Relaxed surfaces of Hf5BSb3 (P63/mcm)

Miller indices refer to the conventional cell with roughly a = 8.4 Å, c = 5.7 Å. A slab's termination, or an adsorbate's site, needn't be the most stable one. Unless it was free, the lattice is the bulk crystal's, which may come from another functional.

A (10-10) slab (4 B, 20 Hf and 12 Sb atoms), relaxed in RPBE:
36
Lattice="5.7841 0 0 0 8.4914 0 0 0 28.2438" pbc="T T F"
Sb 1.446 2.523 7.354
Sb 4.338 5.969 7.354
Hf 0 0 8.043
Hf 2.892 0 8.043
Hf 4.338 3.303 8.788
Hf 1.446 5.188 8.788
Sb 4.338 0.858 10.445
Hf 1.446 2.281 10.42
B 0 4.246 10.449
B 2.892 4.246 10.449
Hf 4.338 6.211 10.42
Sb 1.446 7.634 10.445
Hf 4.338 3.262 12.155
Hf 1.446 5.229 12.155
Hf 0 0 12.897
Hf 2.892 0 12.897
Sb 1.446 2.545 13.376
Sb 4.338 5.947 13.376
Sb 4.338 1.701 14.867
Sb 1.446 6.79 14.867
Hf 0 4.246 15.346
Hf 2.892 4.246 15.346
Hf 1.446 0.983 16.088
Hf 4.338 7.508 16.088
B 0 0 17.795
B 2.892 0 17.795
Hf 4.338 1.965 17.824
Sb 1.446 3.388 17.799
Sb 4.338 5.103 17.799
Hf 1.446 6.527 17.824
Hf 1.446 0.942 19.456
Hf 4.338 7.549 19.456
Hf 0 4.246 20.201
Hf 2.892 4.246 20.201
Sb 4.338 1.723 20.89
Sb 1.446 6.769 20.89

A (10-10) slab with O added as an adsorbate (8 B, 40 Hf, 1 O and 24 Sb atoms), relaxed in RPBE with the first 36 atoms held:
73
Lattice="5.7841 8.4914 0 -5.7841 8.4914 0 0 0 28.2438" pbc="T T F"
Sb 1.446 2.523 6.104
Sb -1.446 5.969 6.104
Sb 1.446 11.014 6.104
Sb -1.446 14.46 6.104
Hf 0 0 6.793
Hf -2.892 8.491 6.793
Hf 0 8.491 6.793
Hf 2.892 8.491 6.793
Hf -1.446 3.303 7.538
Hf 1.446 5.188 7.538
Hf -1.446 11.795 7.538
Hf 1.446 13.679 7.538
Hf 1.446 2.281 9.17
B -2.892 4.246 9.199
B 0 4.246 9.199
B 2.892 4.246 9.199
Hf -1.446 6.211 9.17
Sb -4.338 7.634 9.195
Sb 1.446 7.634 9.195
Sb -1.446 9.349 9.195
Sb 4.338 9.349 9.195
Hf 1.446 10.772 9.17
B 0 12.737 9.199
Hf -1.446 14.702 9.17
Hf -1.446 3.262 10.905
Hf 1.446 5.229 10.905
Hf -1.446 11.754 10.905
Hf 1.446 13.72 10.905
Hf 0 0 11.647
Hf -2.892 8.491 11.647
Hf 0 8.491 11.647
Hf 2.892 8.491 11.647
Sb 1.446 2.545 12.126
Sb -1.446 5.947 12.126
Sb 1.446 11.036 12.126
Sb -1.446 14.438 12.126
Sb -4.338 6.775 13.605
Sb 1.446 6.79 13.605
Sb -1.439 10.186 13.63
Sb 4.331 10.186 13.63
Hf -0.009 4.248 14.088
Hf -2.883 12.739 14.088
Hf 0.005 12.73 14.103
Hf 2.887 12.73 14.103
Hf -1.464 7.497 14.84
Hf 4.356 7.497 14.84
Hf -4.338 9.456 14.797
Hf 1.446 9.466 14.864
Sb 1.446 3.368 16.47
Hf -4.338 6.5 16.547
Hf 1.446 6.532 16.548
B -0.03 8.464 16.533
B 2.922 8.464 16.533
Sb -1.452 5.094 16.56
B -5.722 8.486 16.554
B -2.954 8.486 16.554
Hf -1.509 10.428 16.613
Hf 4.401 10.428 16.613
Sb 1.446 11.865 16.577
Sb -1.44 13.585 16.56
Hf -1.507 7.549 18.201
Hf 4.399 7.549 18.201
Hf 1.446 9.337 18.186
Hf -4.338 9.519 18.302
Hf 0.018 4.061 18.921
Hf -2.91 12.553 18.921
Hf 0.006 12.722 18.985
Hf 2.886 12.722 18.985
Sb 1.446 6.616 19.581
Sb -4.338 6.78 19.614
O 1.446 2.71 19.662
Sb -1.106 10.119 19.685
Sb 3.998 10.119 19.685

A (10-10) slab (8 B, 40 Hf and 24 Sb atoms), relaxed in RPBE with the first 36 atoms held:
72
Lattice="5.7841 8.4914 0 -5.7841 8.4914 0 0 0 28.2438" pbc="T T F"
Sb 1.446 2.523 6.104
Sb -1.446 5.969 6.104
Sb 1.446 11.014 6.104
Sb -1.446 14.46 6.104
Hf 0 0 6.793
Hf -2.892 8.491 6.793
Hf 0 8.491 6.793
Hf 2.892 8.491 6.793
Hf -1.446 3.303 7.538
Hf 1.446 5.188 7.538
Hf -1.446 11.795 7.538
Hf 1.446 13.679 7.538
Hf 1.446 2.281 9.17
B -2.892 4.246 9.199
B 0 4.246 9.199
B 2.892 4.246 9.199
Hf -1.446 6.211 9.17
Sb -4.338 7.634 9.195
Sb 1.446 7.634 9.195
Sb -1.446 9.349 9.195
Sb 4.338 9.349 9.195
Hf 1.446 10.772 9.17
B 0 12.737 9.199
Hf -1.446 14.702 9.17
Hf -1.446 3.262 10.905
Hf 1.446 5.229 10.905
Hf -1.446 11.754 10.905
Hf 1.446 13.72 10.905
Hf 0 0 11.647
Hf -2.892 8.491 11.647
Hf 0 8.491 11.647
Hf 2.892 8.491 11.647
Sb 1.446 2.545 12.126
Sb -1.446 5.947 12.126
Sb 1.446 11.036 12.126
Sb -1.446 14.438 12.126
Sb -4.338 6.791 13.618
Sb 1.446 6.79 13.618
Sb -1.446 10.192 13.618
Sb 4.338 10.192 13.618
Hf -2.892 4.246 14.096
Hf 0 4.245 14.096
Hf 2.892 4.245 14.096
Hf 0 12.738 14.096
Hf -1.445 7.507 14.84
Hf 4.337 7.507 14.84
Hf -4.338 9.476 14.839
Hf 1.446 9.477 14.84
B 0 0.001 16.546
Sb 1.446 3.388 16.548
B -2.892 8.492 16.546
B 0.001 8.492 16.546
B 2.891 8.492 16.546
Sb -1.446 5.103 16.55
Hf -4.338 6.528 16.572
Hf 1.446 6.528 16.575
Hf -1.444 10.457 16.574
Hf 4.336 10.457 16.574
Sb 1.446 11.881 16.551
Sb -1.446 13.594 16.55
Hf -1.447 7.549 18.204
Hf 4.339 7.549 18.204
Hf -4.338 9.439 18.207
Hf 1.446 9.434 18.206
Hf -2.891 4.246 18.954
Hf 0 4.246 18.953
Hf 2.892 4.246 18.953
Hf -0.001 12.737 18.954
Sb -4.338 6.77 19.64
Sb 1.446 6.769 19.642
Sb -1.447 10.215 19.64
Sb 4.339 10.215 19.64
